Relaxed structures from a DFT study of CC(O)O adsorbed on Ru(0001)

They can include metastable forms and reference structures, such as a clean host or a free molecule. Learned potentials proposed many of the starting structures, and made any amorphous part.

A slab (C2O2Ru64), relaxed in rev-vdW-DF2 with the first 32 atoms held:
68
Lattice="10.8425 0 0 -5.4212 9.3898 0 0 0 22.5" pbc="T T F"
Ru 0 1.565 6
Ru 2.711 1.565 6
Ru 5.421 1.565 6
Ru 8.132 1.565 6
Ru -1.355 3.912 6
Ru 1.355 3.912 6
Ru 4.066 3.912 6
Ru 6.777 3.912 6
Ru -2.711 6.26 6
Ru 0 6.26 6
Ru 2.711 6.26 6
Ru 5.421 6.26 6
Ru -4.066 8.607 6
Ru -1.355 8.607 6
Ru 1.355 8.607 6
Ru 4.066 8.607 6
Ru 1.355 0.783 8.138
Ru 4.066 0.783 8.138
Ru 6.777 0.783 8.138
Ru 9.487 0.783 8.138
Ru 0 3.13 8.138
Ru 2.711 3.13 8.138
Ru 5.421 3.13 8.138
Ru 8.132 3.13 8.138
Ru -1.355 5.477 8.138
Ru 1.355 5.477 8.138
Ru 4.066 5.477 8.138
Ru 6.777 5.477 8.138
Ru -2.711 7.825 8.138
Ru 0 7.825 8.138
Ru 2.711 7.825 8.138
Ru 5.421 7.825 8.138
Ru -4.06 8.598 10.25
Ru 0.011 1.552 10.281
Ru 2.711 1.554 10.28
Ru 5.433 1.563 10.269
Ru 8.13 1.564 10.271
Ru -1.345 3.905 10.274
Ru 1.361 3.909 10.267
Ru 4.069 3.907 10.274
Ru 6.783 3.898 10.269
Ru -2.708 6.26 10.278
Ru 0.005 6.256 10.27
Ru 2.717 6.256 10.268
Ru 5.427 6.262 10.277
Ru -1.354 8.606 10.27
Ru 1.363 8.602 10.268
Ru 4.078 8.6 10.268
Ru 4.117 0.81 12.327
Ru 6.777 0.765 12.33
Ru 9.442 0.806 12.326
Ru -0.017 3.144 12.33
Ru 2.735 3.147 12.329
Ru 5.418 3.127 12.327
Ru 8.143 3.13 12.328
Ru 6.777 5.431 12.329
Ru -1.362 5.484 12.338
Ru 1.357 5.481 12.33
Ru 4.072 5.484 12.339
Ru -0.019 7.826 12.334
Ru 2.734 7.826 12.335
Ru 1.358 0.87 12.409
Ru -2.618 7.771 12.395
Ru 5.332 7.767 12.401
C -4.061 8.488 13.536
O 1.351 1.137 14.481
C -4.064 9.242 14.852
O -4.058 8.797 15.972

A slab (C2O2Ru64), relaxed in rev-vdW-DF2 with the first 32 atoms held:
68
Lattice="10.8425 0 0 -5.4212 9.3898 0 0 0 22.5" pbc="T T F"
Ru 0 1.565 6
Ru 2.711 1.565 6
Ru 5.421 1.565 6
Ru 8.132 1.565 6
Ru -1.355 3.912 6
Ru 1.355 3.912 6
Ru 4.066 3.912 6
Ru 6.777 3.912 6
Ru -2.711 6.26 6
Ru 0 6.26 6
Ru 2.711 6.26 6
Ru 5.421 6.26 6
Ru -4.066 8.607 6
Ru -1.355 8.607 6
Ru 1.355 8.607 6
Ru 4.066 8.607 6
Ru 1.355 0.783 8.138
Ru 4.066 0.783 8.138
Ru 6.777 0.783 8.138
Ru 9.487 0.783 8.138
Ru 0 3.13 8.138
Ru 2.711 3.13 8.138
Ru 5.421 3.13 8.138
Ru 8.132 3.13 8.138
Ru -1.355 5.477 8.138
Ru 1.355 5.477 8.138
Ru 4.066 5.477 8.138
Ru 6.777 5.477 8.138
Ru -2.711 7.825 8.138
Ru 0 7.825 8.138
Ru 2.711 7.825 8.138
Ru 5.421 7.825 8.138
Ru 2.722 1.554 10.248
Ru 0.01 1.567 10.268
Ru 5.418 1.561 10.281
Ru 8.14 1.565 10.273
Ru -1.348 3.914 10.279
Ru 1.357 3.913 10.278
Ru 4.083 3.908 10.264
Ru 6.794 3.914 10.274
Ru -2.698 6.248 10.275
Ru 0.007 6.254 10.269
Ru 2.716 6.255 10.269
Ru 5.428 6.263 10.264
Ru -4.05 8.601 10.274
Ru -1.351 8.614 10.278
Ru 1.358 8.604 10.268
Ru 4.074 8.605 10.27
Ru 6.75 0.783 12.334
Ru 9.457 0.762 12.326
Ru 8.122 3.128 12.329
Ru 5.471 3.155 12.33
Ru -1.341 5.481 12.332
Ru 1.369 5.477 12.334
Ru 4.074 5.479 12.332
Ru 6.778 5.486 12.328
Ru -2.71 7.779 12.33
Ru -0.011 7.845 12.338
Ru 2.704 7.818 12.323
Ru 5.425 7.809 12.328
Ru 4.138 0.746 12.428
Ru 1.255 0.751 12.387
Ru 0.002 3.107 12.393
Ru 2.74 3.258 12.353
C 2.734 1.631 13.523
O 0.533 1.851 14.135
C 1.829 1.895 14.682
O 2.056 2.056 15.847

A slab (C2O2Ru64), relaxed in rev-vdW-DF2 with the first 32 atoms held:
68
Lattice="10.8425 0 0 -5.4212 9.3898 0 0 0 22.5" pbc="T T F"
Ru 0 1.565 6
Ru 2.711 1.565 6
Ru 5.421 1.565 6
Ru 8.132 1.565 6
Ru -1.355 3.912 6
Ru 1.355 3.912 6
Ru 4.066 3.912 6
Ru 6.777 3.912 6
Ru -2.711 6.26 6
Ru 0 6.26 6
Ru 2.711 6.26 6
Ru 5.421 6.26 6
Ru -4.066 8.607 6
Ru -1.355 8.607 6
Ru 1.355 8.607 6
Ru 4.066 8.607 6
Ru 1.355 0.783 8.138
Ru 4.066 0.783 8.138
Ru 6.777 0.783 8.138
Ru 9.487 0.783 8.138
Ru 0 3.13 8.138
Ru 2.711 3.13 8.138
Ru 5.421 3.13 8.138
Ru 8.132 3.13 8.138
Ru -1.355 5.477 8.138
Ru 1.355 5.477 8.138
Ru 4.066 5.477 8.138
Ru 6.777 5.477 8.138
Ru -2.711 7.825 8.138
Ru 0 7.825 8.138
Ru 2.711 7.825 8.138
Ru 5.421 7.825 8.138
Ru 2.708 6.257 10.248
Ru 2.715 1.548 10.272
Ru 0.01 1.56 10.273
Ru 5.432 1.556 10.266
Ru 8.137 1.559 10.27
Ru -1.347 3.911 10.267
Ru 1.36 3.921 10.28
Ru 4.062 3.898 10.266
Ru 6.78 3.909 10.268
Ru 0.016 6.249 10.275
Ru -2.703 6.256 10.269
Ru 5.433 6.261 10.28
Ru -4.057 8.6 10.281
Ru -1.36 8.605 10.275
Ru 1.352 8.593 10.274
Ru 4.074 8.598 10.268
Ru 1.365 0.789 12.329
Ru 4.079 0.782 12.331
Ru 6.767 0.784 12.328
Ru 9.496 0.822 12.323
Ru 2.708 3.075 12.327
Ru 5.417 3.119 12.332
Ru 8.134 3.14 12.324
Ru 0.012 3.151 12.337
Ru -1.328 5.475 12.339
Ru 6.774 5.468 12.331
Ru -2.713 7.808 12.332
Ru -0.033 7.844 12.329
Ru 1.289 5.435 12.434
Ru 4.163 5.39 12.351
Ru 5.407 7.836 12.395
Ru 2.739 7.927 12.388
C 2.763 6.203 13.525
O 4.047 8.007 14.138
C 3.435 6.866 14.684
O 3.451 6.594 15.851

A slab (C2O2Ru64), relaxed in rev-vdW-DF2 with the first 32 atoms held:
68
Lattice="10.8425 0 0 -5.4212 9.3898 0 0 0 22.5" pbc="T T F"
Ru 0 1.565 6
Ru 2.711 1.565 6
Ru 5.421 1.565 6
Ru 8.132 1.565 6
Ru -1.355 3.912 6
Ru 1.355 3.912 6
Ru 4.066 3.912 6
Ru 6.777 3.912 6
Ru -2.711 6.26 6
Ru 0 6.26 6
Ru 2.711 6.26 6
Ru 5.421 6.26 6
Ru -4.066 8.607 6
Ru -1.355 8.607 6
Ru 1.355 8.607 6
Ru 4.066 8.607 6
Ru 1.355 0.783 8.138
Ru 4.066 0.783 8.138
Ru 6.777 0.783 8.138
Ru 9.487 0.783 8.138
Ru 0 3.13 8.138
Ru 2.711 3.13 8.138
Ru 5.421 3.13 8.138
Ru 8.132 3.13 8.138
Ru -1.355 5.477 8.138
Ru 1.355 5.477 8.138
Ru 4.066 5.477 8.138
Ru 6.777 5.477 8.138
Ru -2.711 7.825 8.138
Ru 0 7.825 8.138
Ru 2.711 7.825 8.138
Ru 5.421 7.825 8.138
Ru -0.008 1.564 10.274
Ru 2.713 1.557 10.286
Ru 5.426 1.566 10.276
Ru 8.13 1.564 10.272
Ru -1.344 3.911 10.272
Ru 1.362 3.905 10.263
Ru 4.07 3.906 10.274
Ru 6.779 3.899 10.275
Ru -2.72 6.26 10.291
Ru 0.003 6.259 10.264
Ru 2.719 6.257 10.264
Ru 5.422 6.262 10.27
Ru -4.06 8.596 10.252
Ru -1.356 8.606 10.27
Ru 1.364 8.606 10.264
Ru 4.08 8.602 10.269
Ru 6.79 0.772 12.321
Ru 9.434 0.804 12.328
Ru 5.42 3.125 12.328
Ru 8.141 3.136 12.329
Ru -0.021 3.154 12.325
Ru 2.729 3.161 12.33
Ru 6.775 5.426 12.332
Ru -1.357 5.467 12.328
Ru 1.366 5.477 12.322
Ru 4.066 5.488 12.335
Ru 0.043 7.808 12.318
Ru 2.74 7.822 12.334
Ru 4.093 0.774 12.369
Ru 1.324 0.922 12.411
Ru -2.575 7.754 12.416
Ru 5.323 7.773 12.41
C -4.098 8.492 13.516
O -1.979 9.132 14.23
C 2.134 0.047 14.288
O 1.671 1.174 14.64
